Relaxed structures: KTa0.25Sb0.75O3/YScO3 on KTa0.25Sb0.75O3(001)

Each layer is strained to the substrate's lattice, and an alloy is one ordered cell. In a superlattice, the layers' middles were held while the interfaces relaxed.

Bulk YScO3, strained in its (001) plane, started from a⁻a⁻c⁺ tilts (YScO3), relaxed in r2SCAN:
{"group": "Pnma", "cell": {"a": 5.616, "b": 7.85, "c": 5.616}, "sites": [["O", "4c", 0.0568, 0.25, 0.1286], ["O", "8d", 0.1925, 0.0661, 0.6935], ["Sc", "4a", 0, 0, 0], ["Y", "4c", 0.0557, 0.75, 0.486]]}

Bulk YScO3, strained in its (001) plane, started from a⁻a⁻c⁻ tilts (YScO3), relaxed in r2SCAN:
{"group": "Imma", "cell": {"a": 5.616, "b": 8.018, "c": 5.616}, "sites": [["O", "4e", 0, 0.25, 0.1372], ["O", "8g", 0.25, 0.077, 0.75], ["Sc", "4a", 0, 0, 0], ["Y", "4e", 0, 0.25, 0.5335]]}

A superlattice of the two layers (11 K, 72 O, 8 Sb, 13 Sc, 3 Ta and 13 Y atoms), relaxed in r2SCAN:
120
Lattice="5.616 0 0 0 5.616 0 0 0 47.3226" pbc="T T T"
Sc 2.855 2.844 0.011
Ta 5.512 5.607 -0.001
O 3.919 1.008 0.057
O 4.605 3.886 0.054
O 0.114 0.003 1.958
O 2.714 2.806 2.036
K 0.013 2.758 2.068
K 2.786 5.574 2.071
O 4.222 1.381 3.948
O 4.221 4.208 3.946
O 1.405 1.373 4.033
Sb 2.802 2.793 3.967
O 1.389 4.199 4.032
Sb 0.007 5.6 3.983
O 2.836 2.801 5.944
K 5.614 2.8 5.946
K 2.813 5.607 5.946
O 5.596 5.609 5.966
Ta 0 0 7.931
O 1.405 1.404 7.931
O 4.212 1.405 7.931
Sb 2.808 2.808 7.931
O 1.404 4.211 7.931
O 4.212 4.212 7.931
O 0 0 9.917
K 2.808 0 9.924
K 0 2.808 9.924
O 2.808 2.808 9.918
Sb 0 0 11.896
O 1.404 1.405 11.896
O 4.211 1.404 11.896
Sb 2.808 2.808 11.896
O 1.405 4.212 11.896
O 4.212 4.211 11.896
O 0 0 13.875
K 2.808 0 13.868
K 0 2.808 13.868
O 2.808 2.808 13.875
O 1.401 1.402 15.821
O 1.395 4.206 15.82
O 4.205 1.403 15.898
Sb 2.799 2.806 15.852
O 4.206 4.208 15.897
Ta 0.012 5.611 15.856
O 0.124 0.006 17.845
O 2.63 2.819 17.845
K 5.611 2.771 17.805
K 2.796 5.606 17.814
O 4.079 1.286 19.644
O 4.338 4.106 19.588
Sb 5.58 0.011 19.827
Sb 2.848 2.851 19.804
O 1.376 1.436 20.069
O 1.592 4.412 20.098
O 3.11 2.673 21.697
O 5.136 5.598 21.72
K 0.043 2.942 21.85
Y 2.808 0.387 21.976
O 1.347 1.562 23.423
O 1.942 4.636 23.406
Sc 2.822 2.848 23.828
Sc 0.143 5.57 23.813
O 4.028 1.118 24.111
O 4.562 3.942 24.368
Y 2.943 5.345 25.635
O 0.75 0.293 25.77
Y 5.578 2.49 25.751
O 2.124 3.152 25.756
O 3.95 1.109 27.091
O 4.591 3.865 27.233
Sc 2.846 2.826 27.706
Sc 0.026 5.612 27.704
O 1.133 1.712 28.224
O 1.727 4.514 28.259
Y 0.096 3.127 29.637
Y 2.724 0.315 29.672
O 3.548 2.479 29.664
O 4.893 5.308 29.665
O 1.087 1.727 31.104
O 1.721 4.535 31.104
Sc 0 0 31.622
Sc 2.808 2.808 31.622
O 3.895 1.081 32.141
O 4.529 3.889 32.141
O 0.722 0.319 33.585
Y 5.537 2.495 33.585
O 2.086 3.127 33.585
Y 2.887 5.303 33.585
O 3.895 1.081 35.029
O 4.529 3.889 35.029
Sc 0 0 35.547
Sc 2.808 2.808 35.547
O 1.087 1.727 36.066
O 1.721 4.535 36.066
Y 2.729 0.313 37.51
O 3.53 2.489 37.51
Y 0.079 3.121 37.51
O 4.894 5.297 37.51
O 1.084 1.735 38.954
O 1.716 4.54 38.951
Sc 5.615 0.009 39.46
Sc 2.803 2.816 39.464
O 3.902 1.1 39.993
O 4.513 3.914 40.01
O 0.738 0.335 41.415
Y 5.526 2.501 41.424
O 2.076 3.139 41.42
Y 2.895 5.311 41.428
O 3.911 1.086 42.868
O 4.56 3.878 42.914
Sc 0.038 0.004 43.351
Sc 2.788 2.815 43.372
O 1.091 1.727 43.918
O 1.756 4.564 43.878
O 3.443 2.536 45.31
Y 0.016 3.104 45.346
O 4.995 5.375 45.327
Y 2.723 0.336 45.359
O 1.111 1.528 46.817
O 1.568 4.453 46.798
